Relaxed structures from a DFT study of gaseous Rh(PF3)2; name: bis(trifluorophosphine)rhodium

They can include metastable forms and fragments. An ion may have rearranged or come apart. Learned potentials proposed many of the starting structures.

The neutral form of Rh(PF3)2 (6 F, 2 P and 1 Rh atoms, doublet), relaxed in ωB97X-D3(BJ):
9
pbc="F F F"
Rh -1.031 -0.918 0.85
F -0.708 2.074 -0.205
P -0.499 1.15 1.042
F -1.109 2.119 2.122
F 1.011 1.49 1.288
F 1.466 -2.338 -0.66
P 0.228 -1.386 -0.818
F 0.987 -0.183 -1.476
F -0.346 -2.007 -2.142

The cation of Rh(PF3)2 (6 F, 2 P and 1 Rh atoms, charge +1, singlet), relaxed in ωB97X-D3(BJ):
9
pbc="F F F"
Rh -1.355 -0.817 0.45
F -0.101 2.049 -0.003
P -0.392 0.976 1.05
F -1.247 1.731 2.076
F 0.962 0.877 1.756
F 1.642 -1.139 -0.507
P 0.186 -1.101 -0.98
F 0.28 -0.123 -2.155
F 0.025 -2.453 -1.687

The anion of Rh(PF3)2 (6 F, 2 P and 1 Rh atoms, charge -1, singlet), relaxed in ωB97X-D3(BJ):
9
pbc="F F F"
Rh -0.259 -1.302 -0.171
F -1.264 -0.017 2.648
P -0.02 -0.484 1.731
F 0.847 -1.017 2.998
F 0.676 0.958 1.775
F -1.29 0.51 -2.712
P -0.064 -0.01 -1.794
F 0.965 -0.116 -3.043
F 0.41 1.477 -1.432
